Relaxed structures from a DFT study of the reaction SiH4(g) + H* → SiH3* + H2(g) (exchange with a surface group; the molecule's Si atom gives one of its own H atoms to the leaving group, and takes the surface's) at a surface In atom on H-covered InN(0001)

They can include metastable forms and reference structures, such as a clean host or a free molecule. Learned potentials proposed many of the starting structures, and made any amorphous part.

A slab (B3F9H20In48N48Si), relaxed in r2SCAN+rVV10 with the first 45 atoms held:
129
Lattice="12.2549 0 0 -6.1275 10.6131 0 0 0 27.5" pbc="T T F"
F 3.507 1.156 6
F 9.5 2.459 6
F -0.753 3.46 6
F -2.62 4.693 6
F 3.373 5.997 6
F 5.375 6.998 6
F 3.507 8.231 6
F -2.754 9.535 6
F -0.753 10.536 6
B 4.085 0 6.457
B -2.042 3.538 6.457
B 4.085 7.075 6.457
H 10.213 0 6.987
H 1.021 1.769 6.987
H 7.149 1.769 6.987
H 4.085 3.538 6.987
H 1.021 5.307 6.987
H 7.149 5.307 6.987
H -2.043 7.075 6.987
H -5.106 8.844 6.987
H 1.021 8.844 6.987
N 4.085 0 7.997
N 10.213 0 7.997
N 1.021 1.769 7.997
N 7.149 1.769 7.997
N -2.042 3.538 7.997
N 4.085 3.538 7.997
N 1.021 5.307 7.997
N 7.149 5.307 7.997
N -2.043 7.075 7.997
N 4.085 7.075 7.997
N -5.106 8.844 7.997
N 1.021 8.844 7.997
In 2.042 0 8.685
In 8.17 0 8.685
In -1.021 1.769 8.685
In 5.106 1.769 8.685
In 2.042 3.538 8.685
In 8.17 3.538 8.685
In -1.021 5.307 8.685
In 5.106 5.307 8.685
In -4.085 7.075 8.685
In 2.042 7.075 8.685
In -1.021 8.844 8.685
In 5.106 8.844 8.685
N 2.04 -0.001 10.846
N 8.168 0.001 10.827
N 5.108 1.771 10.847
N 11.235 1.765 10.846
N 2.042 3.537 10.826
N 8.167 3.535 10.846
N -1.02 5.31 10.847
N 5.109 5.304 10.845
N -4.083 7.076 10.825
N 2.038 7.075 10.844
N -1.019 8.842 10.847
N 5.107 8.849 10.845
In 10.208 0 11.55
In 1.022 1.77 11.547
In 4.082 3.537 11.547
In 1.022 5.304 11.548
In 7.152 5.308 11.545
In -2.044 7.076 11.548
In -5.106 8.842 11.548
In 1.023 8.845 11.549
In 4.086 0 11.558
In 7.148 1.766 11.55
In -2.042 3.537 11.556
In 4.085 7.076 11.552
N 4.087 0.002 13.744
N 10.2 -0.001 13.695
N 1.028 1.776 13.691
N 7.151 1.759 13.697
N -2.041 3.536 13.74
N 4.074 3.537 13.692
N 1.028 5.296 13.694
N 7.158 5.317 13.688
N -2.054 7.077 13.694
N 4.083 7.078 13.731
N 7.152 8.832 13.694
N 1.029 8.852 13.695
In -1.003 1.738 14.394
In 5.12 1.802 14.402
In 8.136 3.538 14.392
In -1.004 5.336 14.393
In 5.124 5.281 14.385
In 2.012 7.074 14.398
In -1.003 8.816 14.397
In 5.12 8.87 14.399
In -4.118 10.61 14.393
In 8.169 -0.001 14.456
In 2.043 3.535 14.453
In -4.086 7.075 14.453
N 5.133 5.274 16.543
N 11.253 1.732 16.564
N 5.117 1.809 16.581
N 2.042 3.532 16.573
N 8.134 3.534 16.561
N -1.003 5.339 16.563
N -4.084 7.075 16.575
N 2.008 7.072 16.567
N -1.002 8.813 16.567
N 5.121 8.873 16.569
N -4.126 10.608 16.564
N 2.04 10.611 16.577
In -2.041 3.535 16.891
In 4.088 7.065 16.909
In -2.046 10.612 16.896
In 7.161 1.749 17.406
In 1.032 1.786 17.402
In 4.061 3.548 17.43
In 1.034 5.283 17.399
In 7.159 5.325 17.392
In -2.064 7.074 17.406
In 7.157 8.821 17.407
In 1.034 8.861 17.408
In 4.06 10.61 17.41
H 10.228 0.009 19.14
H 1.008 1.739 19.133
H 7.142 1.789 19.137
H 1.006 5.307 19.131
H 7.121 5.27 19.125
H -2.02 7.069 19.136
H 1.012 8.818 19.138
H 7.137 8.857 19.137
Si 4.072 4.033 19.971
H 4.062 5.523 20.081
H 2.863 3.512 20.654
H 5.289 3.528 20.651
